Relaxed surfaces of GeIrO4 (Cmmm)

Miller indices refer to the conventional cell with roughly a = 6.3 Å, b = 6.4 Å, c = 3.1 Å. A slab's termination, or an adsorbate's site, needn't be the most stable one. Unless it was free, the lattice is the bulk crystal's, which may come from another functional.

A (100) slab with C added as an adsorbate (1 C, 12 Ge, 12 Ir and 48 O atoms, net moment 1.5 μB), relaxed in RPBE with the first 44 atoms held:
73
Lattice="6.1577 0 0 0 12.9074 0 0 0 23.324" pbc="T T F"
O 0 6.452 5.896
O 3.079 6.452 5.896
O 0 12.905 5.896
O 3.079 12.905 5.896
O 1.539 2.035 7.025
O 4.618 2.035 7.025
O 1.539 4.412 7.021
O 4.618 4.412 7.021
O 1.539 8.489 7.025
O 4.618 8.489 7.025
O 1.539 10.866 7.021
O 4.618 10.866 7.021
Ir 1.539 6.451 7.096
Ir 4.618 6.451 7.096
Ir 1.539 12.904 7.096
Ir 4.618 12.904 7.096
Ge 0 3.224 7.295
Ge 3.079 3.224 7.295
Ge 0 9.678 7.295
Ge 3.079 9.678 7.295
O 0 6.451 8.424
O 3.079 6.451 8.424
O 0 12.904 8.424
O 3.079 12.904 8.424
O 0 3.228 9.127
O 3.079 3.228 9.127
O 0 9.682 9.127
O 3.079 9.682 9.127
Ge 0 0 10.412
Ge 3.079 0 10.412
O 1.539 1.21 10.41
O 4.618 1.21 10.41
Ir 1.539 3.227 10.412
Ir 4.618 3.227 10.412
O 1.539 5.244 10.414
O 4.618 5.244 10.414
Ge 0 6.454 10.412
Ge 3.079 6.454 10.412
O 1.539 7.664 10.41
O 4.618 7.664 10.41
Ir 1.539 9.681 10.412
Ir 4.618 9.681 10.412
O 1.539 11.697 10.414
O 4.618 11.697 10.414
O 3.08 3.224 11.696
O 6.156 3.224 11.696
O 3.08 9.68 11.696
O 6.156 9.68 11.696
O 0.001 0.003 12.402
O 3.078 0.003 12.402
O 0.015 6.457 12.417
O 3.064 6.457 12.417
Ge 3.081 3.228 13.53
Ge 6.156 3.228 13.53
Ge 3.08 9.684 13.53
Ge 6.156 9.684 13.53
Ir 1.539 0.003 13.73
Ir 4.618 0.002 13.728
Ir 4.618 6.456 13.73
O 1.539 2.042 13.808
O 4.618 2.043 13.803
O 1.539 4.415 13.772
O 4.618 4.433 13.8
Ir 1.539 6.456 13.769
O 1.539 8.497 13.778
O 4.618 8.478 13.802
O 1.539 10.871 13.804
O 4.618 10.869 13.799
O 0 0.001 14.93
O 3.079 0.001 14.93
O 3.13 6.455 15.107
O 6.107 6.455 15.107
C 1.539 6.454 15.695

A (100) slab with C added as an adsorbate (1 C, 12 Ge, 12 Ir and 48 O atoms, net moment 0.9 μB), relaxed in RPBE with the first 44 atoms held:
73
Lattice="6.1577 0 0 0 12.9074 0 0 0 23.324" pbc="T T F"
O 0 6.452 5.896
O 3.079 6.452 5.896
O 0 12.905 5.896
O 3.079 12.905 5.896
O 1.539 2.035 7.025
O 4.618 2.035 7.025
O 1.539 4.412 7.021
O 4.618 4.412 7.021
O 1.539 8.489 7.025
O 4.618 8.489 7.025
O 1.539 10.866 7.021
O 4.618 10.866 7.021
Ir 1.539 6.451 7.096
Ir 4.618 6.451 7.096
Ir 1.539 12.904 7.096
Ir 4.618 12.904 7.096
Ge 0 3.224 7.295
Ge 3.079 3.224 7.295
Ge 0 9.678 7.295
Ge 3.079 9.678 7.295
O 0 6.451 8.424
O 3.079 6.451 8.424
O 0 12.904 8.424
O 3.079 12.904 8.424
O 0 3.228 9.127
O 3.079 3.228 9.127
O 0 9.682 9.127
O 3.079 9.682 9.127
Ge 0 0 10.412
Ge 3.079 0 10.412
O 1.539 1.21 10.41
O 4.618 1.21 10.41
Ir 1.539 3.227 10.412
Ir 4.618 3.227 10.412
O 1.539 5.244 10.414
O 4.618 5.244 10.414
Ge 0 6.454 10.412
Ge 3.079 6.454 10.412
O 1.539 7.664 10.41
O 4.618 7.664 10.41
Ir 1.539 9.681 10.412
Ir 4.618 9.681 10.412
O 1.539 11.697 10.414
O 4.618 11.697 10.414
O 0.003 3.174 11.684
O 3.075 3.174 11.684
O 0 9.67 11.708
O 3.079 9.67 11.708
O 3.085 0.113 12.401
O 6.152 0.113 12.401
O 0.051 6.426 12.405
O 3.028 6.426 12.405
Ge 0.014 3.439 13.519
Ge 3.065 3.439 13.519
Ge 0.03 9.769 13.55
Ge 3.049 9.769 13.55
O 4.618 4.565 13.556
Ir 1.539 0.176 13.71
Ir 4.618 0.153 13.727
Ir 1.539 5.843 13.663
Ir 4.618 6.485 13.698
O 1.539 11.079 13.701
O 4.618 2.222 13.844
O 4.618 8.559 13.826
O 4.618 10.964 13.807
O 1.539 2.262 13.855
O 1.539 8.703 13.978
O 0.003 0.137 14.913
O 3.076 0.137 14.913
O 0.034 6.3 14.852
O 3.045 6.3 14.852
O 1.539 4.323 17.7
C 1.539 5.162 18.472

A (100) slab with C added as an adsorbate (1 C, 12 Ge, 12 Ir and 48 O atoms, net moment 1.5 μB), relaxed in RPBE with the first 44 atoms held:
73
Lattice="6.1577 0 0 0 12.9074 0 0 0 23.324" pbc="T T F"
O 0 6.452 5.896
O 3.079 6.452 5.896
O 0 12.905 5.896
O 3.079 12.905 5.896
O 1.539 2.035 7.025
O 4.618 2.035 7.025
O 1.539 4.412 7.021
O 4.618 4.412 7.021
O 1.539 8.489 7.025
O 4.618 8.489 7.025
O 1.539 10.866 7.021
O 4.618 10.866 7.021
Ir 1.539 6.451 7.096
Ir 4.618 6.451 7.096
Ir 1.539 12.904 7.096
Ir 4.618 12.904 7.096
Ge 0 3.224 7.295
Ge 3.079 3.224 7.295
Ge 0 9.678 7.295
Ge 3.079 9.678 7.295
O 0 6.451 8.424
O 3.079 6.451 8.424
O 0 12.904 8.424
O 3.079 12.904 8.424
O 0 3.228 9.127
O 3.079 3.228 9.127
O 0 9.682 9.127
O 3.079 9.682 9.127
Ge 0 0 10.412
Ge 3.079 0 10.412
O 1.539 1.21 10.41
O 4.618 1.21 10.41
Ir 1.539 3.227 10.412
Ir 4.618 3.227 10.412
O 1.539 5.244 10.414
O 4.618 5.244 10.414
Ge 0 6.454 10.412
Ge 3.079 6.454 10.412
O 1.539 7.664 10.41
O 4.618 7.664 10.41
Ir 1.539 9.681 10.412
Ir 4.618 9.681 10.412
O 1.539 11.697 10.414
O 4.618 11.697 10.414
O 0 3.22 11.69
O 3.079 3.217 11.704
O 0 9.682 11.69
O 3.079 9.686 11.704
O 0.001 0.008 12.383
O 0 6.458 12.381
O 3.079 6.459 12.413
O 3.08 0.006 12.49
Ge 0 3.257 13.516
Ge 0 9.654 13.516
Ge 3.079 3.206 13.553
Ge 3.079 9.706 13.554
Ir 1.52 6.456 13.728
Ir 4.637 6.456 13.727
Ir 1.441 0.002 13.78
Ir 4.718 0.002 13.782
O 1.474 2.051 13.84
O 4.684 2.051 13.842
O 1.514 4.424 13.789
O 4.643 4.424 13.788
O 1.513 8.488 13.797
O 4.645 8.488 13.796
O 1.473 10.862 13.831
O 4.686 10.861 13.834
O 3.079 6.454 14.891
O 3.08 12.906 14.916
O 0 6.453 14.966
C 0.005 0 15.322
O 0.005 -0.001 16.495

A (100) slab (6 Ge, 6 Ir and 24 O atoms), relaxed in r2SCAN:
36
Lattice="3.0334 0 0 0 12.6806 0 0 0 23.1522" pbc="T T F"
O 0 3.184 7.139
O 0 9.524 7.139
O 1.517 1.154 8.251
Ir 1.517 3.168 8.328
O 1.517 5.184 8.266
O 1.517 7.494 8.251
Ir 1.517 9.509 8.328
O 1.517 11.524 8.266
Ge 0 -0.001 8.528
Ge 0 6.339 8.528
O 0 3.16 9.659
O 0 9.5 9.659
O 0 0.01 10.299
O 0 6.35 10.299
O 1.517 1.986 11.584
Ge 0 3.168 11.576
O 1.517 4.349 11.568
Ir 1.517 6.338 11.576
O 1.517 8.326 11.584
Ge 0 9.508 11.576
O 1.517 10.69 11.568
Ir 1.517 12.678 11.576
O 0 6.325 12.854
O 0 12.665 12.854
O 0 3.175 13.493
O 0 9.516 13.493
Ge 0 6.336 14.624
Ge 0 12.676 14.624
Ir 1.517 3.167 14.824
Ir 1.517 9.507 14.824
O 1.517 1.151 14.886
O 1.517 5.181 14.901
O 1.517 7.491 14.886
O 1.517 11.522 14.901
O 0 3.151 16.013
O 0 9.491 16.013

A (100) slab with O added as an adsorbate (12 Ge, 12 Ir and 49 O atoms, net moment 0.8 μB), relaxed in r2SCAN with the first 44 atoms held:
73
Lattice="6.0669 0 0 0 12.6806 0 0 0 23.1522" pbc="T T F"
O 0 3.184 5.889
O 3.033 3.184 5.889
O 0 9.524 5.889
O 3.033 9.524 5.889
O 1.517 1.154 7.001
O 4.55 1.154 7.001
O 1.517 5.184 7.016
O 4.55 5.184 7.016
O 1.517 7.494 7.001
O 4.55 7.494 7.001
O 1.517 11.524 7.016
O 4.55 11.524 7.016
Ir 1.517 3.168 7.078
Ir 4.55 3.168 7.078
Ir 1.517 9.509 7.078
Ir 4.55 9.509 7.078
Ge 0 -0.001 7.278
Ge 3.033 -0.001 7.278
Ge 0 6.339 7.278
Ge 3.033 6.339 7.278
O 0 3.16 8.409
O 3.033 3.16 8.409
O 0 9.5 8.409
O 3.033 9.5 8.409
O 0 0.01 9.049
O 3.033 0.01 9.049
O 0 6.35 9.049
O 3.033 6.35 9.049
O 1.517 1.986 10.334
O 4.55 1.986 10.334
Ge 0 3.168 10.326
Ge 3.033 3.168 10.326
O 1.517 4.349 10.318
O 4.55 4.349 10.318
Ir 1.517 6.338 10.326
Ir 4.55 6.338 10.326
O 1.517 8.326 10.334
O 4.55 8.326 10.334
Ge 0 9.508 10.326
Ge 3.033 9.508 10.326
O 1.517 10.69 10.318
O 4.55 10.69 10.318
Ir 1.517 12.678 10.326
Ir 4.55 12.678 10.326
O 3.033 6.33 11.542
O 0 6.33 11.636
O 0 12.666 11.606
O 3.033 12.666 11.607
O 3.033 3.124 12.214
O 0 3.166 12.24
O 0 9.532 12.24
O 3.033 9.567 12.217
Ge 3.033 6.343 13.317
Ge 0 0.002 13.381
Ge 3.033 0.003 13.382
O 1.592 5.174 13.521
O 4.475 5.174 13.521
Ge 0 6.341 13.529
O 1.589 7.511 13.511
O 4.478 7.511 13.511
O 1.519 1.158 13.644
O 4.548 1.158 13.644
Ir 1.545 3.186 13.555
Ir 4.522 3.186 13.555
Ir 1.545 9.502 13.556
Ir 4.522 9.502 13.556
O 1.52 11.528 13.661
O 4.547 11.528 13.661
O 0 3.202 14.685
O 0 9.475 14.686
O 3.033 3.143 14.788
O 3.033 9.523 14.791
O 0 6.325 15.312

A (100) slab with O2H added as an adsorbate (12 Ge, 1 H, 12 Ir and 50 O atoms, net moment 0.3 μB), relaxed in r2SCAN with the first 44 atoms held:
75
Lattice="6.0669 0 0 0 12.6806 0 0 0 23.1522" pbc="T T F"
O 0 3.184 5.889
O 3.033 3.184 5.889
O 0 9.524 5.889
O 3.033 9.524 5.889
O 1.517 1.154 7.001
O 4.55 1.154 7.001
O 1.517 5.184 7.016
O 4.55 5.184 7.016
O 1.517 7.494 7.001
O 4.55 7.494 7.001
O 1.517 11.524 7.016
O 4.55 11.524 7.016
Ir 1.517 3.168 7.078
Ir 4.55 3.168 7.078
Ir 1.517 9.509 7.078
Ir 4.55 9.509 7.078
Ge 0 -0.001 7.278
Ge 3.033 -0.001 7.278
Ge 0 6.339 7.278
Ge 3.033 6.339 7.278
O 0 3.16 8.409
O 3.033 3.16 8.409
O 0 9.5 8.409
O 3.033 9.5 8.409
O 0 0.01 9.049
O 3.033 0.01 9.049
O 0 6.35 9.049
O 3.033 6.35 9.049
O 1.517 1.986 10.334
O 4.55 1.986 10.334
Ge 0 3.168 10.326
Ge 3.033 3.168 10.326
O 1.517 4.349 10.318
O 4.55 4.349 10.318
Ir 1.517 6.338 10.326
Ir 4.55 6.338 10.326
O 1.517 8.326 10.334
O 4.55 8.326 10.334
Ge 0 9.508 10.326
Ge 3.033 9.508 10.326
O 1.517 10.69 10.318
O 4.55 10.69 10.318
Ir 1.517 12.678 10.326
Ir 4.55 12.678 10.326
O 3.03 6.319 11.541
O 0.004 6.326 11.626
O 0 12.664 11.608
O 3.034 12.666 11.609
O 3.03 3.133 12.215
O 0.001 3.16 12.239
O 0.007 9.548 12.238
O 3.031 9.585 12.214
Ge 3.038 6.343 13.325
Ge 0.001 0.002 13.384
Ge 3.033 0.002 13.384
O 4.49 7.522 13.427
O 1.579 5.184 13.542
O 4.484 5.174 13.49
Ge 6.055 6.348 13.537
O 1.591 7.512 13.496
Ir 4.528 9.504 13.54
O 1.519 1.16 13.644
O 4.547 1.159 13.647
Ir 1.541 3.19 13.557
Ir 4.522 3.186 13.551
Ir 1.547 9.497 13.554
O 1.521 11.526 13.676
O 4.549 11.527 13.676
O 6.063 3.203 14.686
O 6.066 9.441 14.692
O 3.033 3.147 14.784
O 3.044 9.484 14.788
O 0.05 6.374 15.36
O 4.811 6.516 15.943
H 4.834 7.45 16.204

A (100) slab with O added as an adsorbate (12 Ge, 12 Ir and 49 O atoms, net moment 0.6 μB), relaxed in RPBE with the first 44 atoms held:
73
Lattice="6.1577 0 0 0 12.9074 0 0 0 23.324" pbc="T T F"
O 0 6.452 5.896
O 3.079 6.452 5.896
O 0 12.905 5.896
O 3.079 12.905 5.896
O 1.539 2.035 7.025
O 4.618 2.035 7.025
O 1.539 4.412 7.021
O 4.618 4.412 7.021
O 1.539 8.489 7.025
O 4.618 8.489 7.025
O 1.539 10.866 7.021
O 4.618 10.866 7.021
Ir 1.539 6.451 7.096
Ir 4.618 6.451 7.096
Ir 1.539 12.904 7.096
Ir 4.618 12.904 7.096
Ge 0 3.224 7.295
Ge 3.079 3.224 7.295
Ge 0 9.678 7.295
Ge 3.079 9.678 7.295
O 0 6.451 8.424
O 3.079 6.451 8.424
O 0 12.904 8.424
O 3.079 12.904 8.424
O 0 3.228 9.127
O 3.079 3.228 9.127
O 0 9.682 9.127
O 3.079 9.682 9.127
Ge 0 0 10.412
Ge 3.079 0 10.412
O 1.539 1.21 10.41
O 4.618 1.21 10.41
Ir 1.539 3.227 10.412
Ir 4.618 3.227 10.412
O 1.539 5.244 10.414
O 4.618 5.244 10.414
Ge 0 6.454 10.412
Ge 3.079 6.454 10.412
O 1.539 7.664 10.41
O 4.618 7.664 10.41
Ir 1.539 9.681 10.412
Ir 4.618 9.681 10.412
O 1.539 11.697 10.414
O 4.618 11.697 10.414
O 3.079 9.681 11.645
O 0 3.225 11.7
O 3.079 3.225 11.702
O 0 9.68 11.721
O 0 0.009 12.392
O 3.079 0.082 12.379
O 0 6.445 12.393
O 3.079 6.38 12.376
Ge 0 3.226 13.537
Ge 3.079 3.226 13.535
Ge 3.079 9.68 13.467
O 1.615 8.473 13.644
O 4.542 8.473 13.644
O 1.614 10.886 13.647
O 4.544 10.886 13.647
Ir 1.559 6.472 13.702
Ir 4.599 6.472 13.702
Ir 1.557 12.888 13.703
Ir 4.6 12.888 13.703
O 1.538 2.036 13.81
O 4.62 2.036 13.81
O 1.538 4.417 13.81
O 4.62 4.417 13.81
Ge 0 9.677 13.79
O 3.079 0.003 14.927
O 3.079 6.448 14.928
O 0 6.493 14.858
O 0 12.875 14.859
O 0 9.671 15.539

A (100) slab with CO added as an adsorbate (1 C, 12 Ge, 12 Ir and 49 O atoms, net moment 1.2 μB), relaxed in RPBE with the first 44 atoms held:
74
Lattice="6.1577 0 0 0 12.9074 0 0 0 23.324" pbc="T T F"
O 0 6.452 5.896
O 3.079 6.452 5.896
O 0 12.905 5.896
O 3.079 12.905 5.896
O 1.539 2.035 7.025
O 4.618 2.035 7.025
O 1.539 4.412 7.021
O 4.618 4.412 7.021
O 1.539 8.489 7.025
O 4.618 8.489 7.025
O 1.539 10.866 7.021
O 4.618 10.866 7.021
Ir 1.539 6.451 7.096
Ir 4.618 6.451 7.096
Ir 1.539 12.904 7.096
Ir 4.618 12.904 7.096
Ge 0 3.224 7.295
Ge 3.079 3.224 7.295
Ge 0 9.678 7.295
Ge 3.079 9.678 7.295
O 0 6.451 8.424
O 3.079 6.451 8.424
O 0 12.904 8.424
O 3.079 12.904 8.424
O 0 3.228 9.127
O 3.079 3.228 9.127
O 0 9.682 9.127
O 3.079 9.682 9.127
Ge 0 0 10.412
Ge 3.079 0 10.412
O 1.539 1.21 10.41
O 4.618 1.21 10.41
Ir 1.539 3.227 10.412
Ir 4.618 3.227 10.412
O 1.539 5.244 10.414
O 4.618 5.244 10.414
Ge 0 6.454 10.412
Ge 3.079 6.454 10.412
O 1.539 7.664 10.41
O 4.618 7.664 10.41
Ir 1.539 9.681 10.412
Ir 4.618 9.681 10.412
O 1.539 11.697 10.414
O 4.618 11.697 10.414
O 3.082 3.23 11.693
O 6.157 3.231 11.7
O 0.014 9.625 11.696
O 3.069 9.716 11.705
O 3.054 0.005 12.414
O 6.131 0.087 12.377
O 3.071 6.381 12.395
O 6.148 6.41 12.43
Ge 0.001 3.245 13.526
Ge 3.095 3.248 13.528
Ge 6.071 9.803 13.495
O 4.662 8.498 13.605
Ir 1.479 0.014 13.72
Ir 4.611 0.053 13.726
Ir 1.536 6.43 13.732
Ir 4.588 6.497 13.699
Ge 3.134 9.73 13.662
O 1.371 10.913 13.711
O 1.523 2.068 13.8
O 4.62 2.072 13.787
O 1.574 4.439 13.804
O 4.646 10.939 13.788
O 4.636 4.45 13.869
O 0.976 8.417 14.453
O 3.039 0.027 14.878
O 3.079 6.577 14.904
O 6.127 0.081 14.967
O 0.034 6.545 15.209
C 0.218 7.855 15.528
O 6.012 8.461 16.489

A (100) slab with CO added as an adsorbate (1 C, 12 Ge, 12 Ir and 49 O atoms, net moment 1.4 μB), relaxed in RPBE with the first 44 atoms held:
74
Lattice="6.1577 0 0 0 12.9074 0 0 0 23.324" pbc="T T F"
O 0 6.452 5.896
O 3.079 6.452 5.896
O 0 12.905 5.896
O 3.079 12.905 5.896
O 1.539 2.035 7.025
O 4.618 2.035 7.025
O 1.539 4.412 7.021
O 4.618 4.412 7.021
O 1.539 8.489 7.025
O 4.618 8.489 7.025
O 1.539 10.866 7.021
O 4.618 10.866 7.021
Ir 1.539 6.451 7.096
Ir 4.618 6.451 7.096
Ir 1.539 12.904 7.096
Ir 4.618 12.904 7.096
Ge 0 3.224 7.295
Ge 3.079 3.224 7.295
Ge 0 9.678 7.295
Ge 3.079 9.678 7.295
O 0 6.451 8.424
O 3.079 6.451 8.424
O 0 12.904 8.424
O 3.079 12.904 8.424
O 0 3.228 9.127
O 3.079 3.228 9.127
O 0 9.682 9.127
O 3.079 9.682 9.127
Ge 0 0 10.412
Ge 3.079 0 10.412
O 1.539 1.21 10.41
O 4.618 1.21 10.41
Ir 1.539 3.227 10.412
Ir 4.618 3.227 10.412
O 1.539 5.244 10.414
O 4.618 5.244 10.414
Ge 0 6.454 10.412
Ge 3.079 6.454 10.412
O 1.539 7.664 10.41
O 4.618 7.664 10.41
Ir 1.539 9.681 10.412
Ir 4.618 9.681 10.412
O 1.539 11.697 10.414
O 4.618 11.697 10.414
O 3.085 9.805 11.645
O 3.07 3.21 11.705
O 6.151 3.244 11.711
O 6.15 9.705 11.711
O 3.116 6.193 12.34
O 6.09 6.374 12.412
O 3.086 12.849 12.421
O 0.007 12.851 12.397
O 1.614 8.448 13.347
O 4.508 8.411 13.496
Ge 3.094 9.66 13.455
Ge 3.028 3.209 13.556
Ge 6.122 3.205 13.551
Ge 0.014 9.534 13.647
Ir 4.509 6.391 13.737
Ir 1.43 6.516 13.728
Ir 1.533 12.849 13.74
Ir 4.645 12.852 13.739
O 1.505 2.001 13.777
O 4.623 1.994 13.772
O 1.396 4.411 13.948
O 4.567 4.367 13.93
O 1.555 10.786 13.882
O 4.638 10.782 13.875
O 2.963 6.535 14.849
O 3.089 12.895 14.899
O 0.008 12.875 14.968
C 0.14 7.235 15.153
O 0.085 8.527 15.399
O 5.511 6.411 15.724

A (100) slab (12 Ge, 12 Ir and 48 O atoms), relaxed in RPBE with the first 44 atoms held:
72
Lattice="6.1577 0 0 0 12.9074 0 0 0 23.324" pbc="T T F"
O 0 6.452 5.896
O 3.079 6.452 5.896
O 0 12.905 5.896
O 3.079 12.905 5.896
O 1.539 2.035 7.025
O 4.618 2.035 7.025
O 1.539 4.412 7.021
O 4.618 4.412 7.021
O 1.539 8.489 7.025
O 4.618 8.489 7.025
O 1.539 10.866 7.021
O 4.618 10.866 7.021
Ir 1.539 6.451 7.096
Ir 4.618 6.451 7.096
Ir 1.539 12.904 7.096
Ir 4.618 12.904 7.096
Ge 0 3.224 7.295
Ge 3.079 3.224 7.295
Ge 0 9.678 7.295
Ge 3.079 9.678 7.295
O 0 6.451 8.424
O 3.079 6.451 8.424
O 0 12.904 8.424
O 3.079 12.904 8.424
O 0 3.228 9.127
O 3.079 3.228 9.127
O 0 9.682 9.127
O 3.079 9.682 9.127
Ge 0 0 10.412
Ge 3.079 0 10.412
O 1.539 1.21 10.41
O 4.618 1.21 10.41
Ir 1.539 3.227 10.412
Ir 4.618 3.227 10.412
O 1.539 5.244 10.414
O 4.618 5.244 10.414
Ge 0 6.454 10.412
Ge 3.079 6.454 10.412
O 1.539 7.664 10.41
O 4.618 7.664 10.41
Ir 1.539 9.681 10.412
Ir 4.618 9.681 10.412
O 1.539 11.697 10.414
O 4.618 11.697 10.414
O 0 3.226 11.695
O 3.079 3.226 11.7
O 0 9.681 11.695
O 3.08 9.68 11.699
O 0.001 0 12.387
O 3.08 0.003 12.414
O 0.004 6.453 12.385
O 3.084 6.452 12.412
Ge 0.002 3.229 13.526
Ge 3.081 3.229 13.536
Ge 0.005 9.682 13.526
Ge 3.084 9.682 13.534
Ir 1.522 0.002 13.733
Ir 4.638 0.002 13.733
Ir 1.526 6.456 13.73
Ir 4.642 6.456 13.731
O 1.526 2.04 13.804
O 4.635 2.041 13.805
O 1.527 4.416 13.807
O 4.636 4.417 13.807
O 1.53 8.493 13.792
O 4.637 8.495 13.802
O 1.528 10.869 13.808
O 4.635 10.87 13.803
O 3.08 0.004 14.897
O 3.084 6.459 14.894
O 0.001 0 14.971
O 0.006 6.463 14.968

A (100) slab with Cl added as an adsorbate (1 Cl, 12 Ge, 12 Ir and 48 O atoms), relaxed in RPBE with the first 44 atoms held:
73
Lattice="6.1577 0 0 0 12.9074 0 0 0 23.324" pbc="T T F"
O 0 6.452 5.896
O 3.079 6.452 5.896
O 0 12.905 5.896
O 3.079 12.905 5.896
O 1.539 2.035 7.025
O 4.618 2.035 7.025
O 1.539 4.412 7.021
O 4.618 4.412 7.021
O 1.539 8.489 7.025
O 4.618 8.489 7.025
O 1.539 10.866 7.021
O 4.618 10.866 7.021
Ir 1.539 6.451 7.096
Ir 4.618 6.451 7.096
Ir 1.539 12.904 7.096
Ir 4.618 12.904 7.096
Ge 0 3.224 7.295
Ge 3.079 3.224 7.295
Ge 0 9.678 7.295
Ge 3.079 9.678 7.295
O 0 6.451 8.424
O 3.079 6.451 8.424
O 0 12.904 8.424
O 3.079 12.904 8.424
O 0 3.228 9.127
O 3.079 3.228 9.127
O 0 9.682 9.127
O 3.079 9.682 9.127
Ge 0 0 10.412
Ge 3.079 0 10.412
O 1.539 1.21 10.41
O 4.618 1.21 10.41
Ir 1.539 3.227 10.412
Ir 4.618 3.227 10.412
O 1.539 5.244 10.414
O 4.618 5.244 10.414
Ge 0 6.454 10.412
Ge 3.079 6.454 10.412
O 1.539 7.664 10.41
O 4.618 7.664 10.41
Ir 1.539 9.681 10.412
Ir 4.618 9.681 10.412
O 1.539 11.697 10.414
O 4.618 11.697 10.414
O 3.079 9.679 11.65
O 0 3.225 11.701
O 3.079 3.225 11.698
O 0 9.679 11.723
O 0 0.016 12.394
O 3.079 0.044 12.374
O 0 6.441 12.394
O 3.079 6.414 12.374
Ge 0 3.228 13.538
Ge 3.079 3.228 13.529
Ge 3.079 9.681 13.463
Ir 1.559 6.461 13.706
Ir 4.598 6.461 13.706
O 1.596 8.484 13.682
O 4.562 8.484 13.682
O 1.596 10.879 13.679
O 4.562 10.879 13.679
Ir 1.56 12.902 13.706
Ir 4.598 12.902 13.706
O 1.549 2.04 13.805
O 4.609 2.04 13.805
O 1.549 4.416 13.803
O 4.609 4.416 13.803
Ge 0 9.681 13.766
O 3.079 0.008 14.936
O 3.079 6.446 14.936
O 0 6.455 14.864
O 0 12.906 14.864
Cl 0 9.683 15.988

A (100) slab with N added as an adsorbate (12 Ge, 12 Ir, 1 N and 48 O atoms, net moment 2.9 μB), relaxed in RPBE with the first 44 atoms held:
73
Lattice="6.1577 0 0 0 12.9074 0 0 0 23.324" pbc="T T F"
O 0 6.452 5.896
O 3.079 6.452 5.896
O 0 12.905 5.896
O 3.079 12.905 5.896
O 1.539 2.035 7.025
O 4.618 2.035 7.025
O 1.539 4.412 7.021
O 4.618 4.412 7.021
O 1.539 8.489 7.025
O 4.618 8.489 7.025
O 1.539 10.866 7.021
O 4.618 10.866 7.021
Ir 1.539 6.451 7.096
Ir 4.618 6.451 7.096
Ir 1.539 12.904 7.096
Ir 4.618 12.904 7.096
Ge 0 3.224 7.295
Ge 3.079 3.224 7.295
Ge 0 9.678 7.295
Ge 3.079 9.678 7.295
O 0 6.451 8.424
O 3.079 6.451 8.424
O 0 12.904 8.424
O 3.079 12.904 8.424
O 0 3.228 9.127
O 3.079 3.228 9.127
O 0 9.682 9.127
O 3.079 9.682 9.127
Ge 0 0 10.412
Ge 3.079 0 10.412
O 1.539 1.21 10.41
O 4.618 1.21 10.41
Ir 1.539 3.227 10.412
Ir 4.618 3.227 10.412
O 1.539 5.244 10.414
O 4.618 5.244 10.414
Ge 0 6.454 10.412
Ge 3.079 6.454 10.412
O 1.539 7.664 10.41
O 4.618 7.664 10.41
Ir 1.539 9.681 10.412
Ir 4.618 9.681 10.412
O 1.539 11.697 10.414
O 4.618 11.697 10.414
O 0.001 3.235 11.685
O 3.081 3.229 11.704
O 3.063 9.703 11.689
O 6.157 9.711 11.752
O 3.1 0.05 12.386
O 3.09 6.387 12.377
O 6.156 6.456 12.4
O 0.042 12.812 12.415
Ge 0.006 3.226 13.509
Ge 3.09 3.197 13.546
Ge 3.058 9.592 13.495
Ge 5.962 9.598 13.588
Ir 1.569 6.435 13.706
Ir 4.606 6.391 13.729
O 1.604 8.457 13.651
O 4.473 10.844 13.706
Ir 4.636 12.881 13.71
Ir 1.604 0.041 13.75
O 1.498 2.036 13.768
O 4.694 2.013 13.765
O 1.528 4.4 13.808
O 4.642 4.383 13.816
O 4.535 8.439 13.835
O 1.872 10.936 14.309
O 3.14 0.218 14.939
O 0.02 6.462 14.884
O 0.022 12.761 14.9
O 3.081 6.39 14.954
N 0.745 10.422 15.017

A (100) slab with N added as an adsorbate (12 Ge, 12 Ir, 1 N and 48 O atoms, net moment 1.1 μB), relaxed in RPBE with the first 44 atoms held:
73
Lattice="6.1577 0 0 0 12.9074 0 0 0 23.324" pbc="T T F"
O 0 6.452 5.896
O 3.079 6.452 5.896
O 0 12.905 5.896
O 3.079 12.905 5.896
O 1.539 2.035 7.025
O 4.618 2.035 7.025
O 1.539 4.412 7.021
O 4.618 4.412 7.021
O 1.539 8.489 7.025
O 4.618 8.489 7.025
O 1.539 10.866 7.021
O 4.618 10.866 7.021
Ir 1.539 6.451 7.096
Ir 4.618 6.451 7.096
Ir 1.539 12.904 7.096
Ir 4.618 12.904 7.096
Ge 0 3.224 7.295
Ge 3.079 3.224 7.295
Ge 0 9.678 7.295
Ge 3.079 9.678 7.295
O 0 6.451 8.424
O 3.079 6.451 8.424
O 0 12.904 8.424
O 3.079 12.904 8.424
O 0 3.228 9.127
O 3.079 3.228 9.127
O 0 9.682 9.127
O 3.079 9.682 9.127
Ge 0 0 10.412
Ge 3.079 0 10.412
O 1.539 1.21 10.41
O 4.618 1.21 10.41
Ir 1.539 3.227 10.412
Ir 4.618 3.227 10.412
O 1.539 5.244 10.414
O 4.618 5.244 10.414
Ge 0 6.454 10.412
Ge 3.079 6.454 10.412
O 1.539 7.664 10.41
O 4.618 7.664 10.41
Ir 1.539 9.681 10.412
Ir 4.618 9.681 10.412
O 1.539 11.697 10.414
O 4.618 11.697 10.414
O 3.091 3.22 11.707
O 6.146 3.22 11.707
O 0 9.68 11.705
O 3.078 9.68 11.705
O 3.096 6.602 12.369
O 6.14 6.602 12.369
O 3.097 12.798 12.382
O 6.139 12.798 12.382
O 1.539 4.7 13.303
O 1.539 1.848 13.366
Ge 3.086 9.675 13.535
Ge 6.151 9.675 13.535
Ge 3.096 3.101 13.582
Ge 6.141 3.101 13.582
O 4.618 4.376 13.747
Ir 4.618 6.421 13.694
Ir 1.539 6.57 13.669
Ir 1.539 12.853 13.663
Ir 4.618 12.851 13.718
O 4.618 1.974 13.81
O 4.618 8.477 13.798
O 1.539 10.868 13.777
O 1.539 8.565 13.891
O 4.618 10.836 13.857
N 1.539 3.935 14.609
O 0.027 0.003 14.894
O 3.052 0.003 14.894
O 0.007 6.501 14.874
O 3.072 6.501 14.874
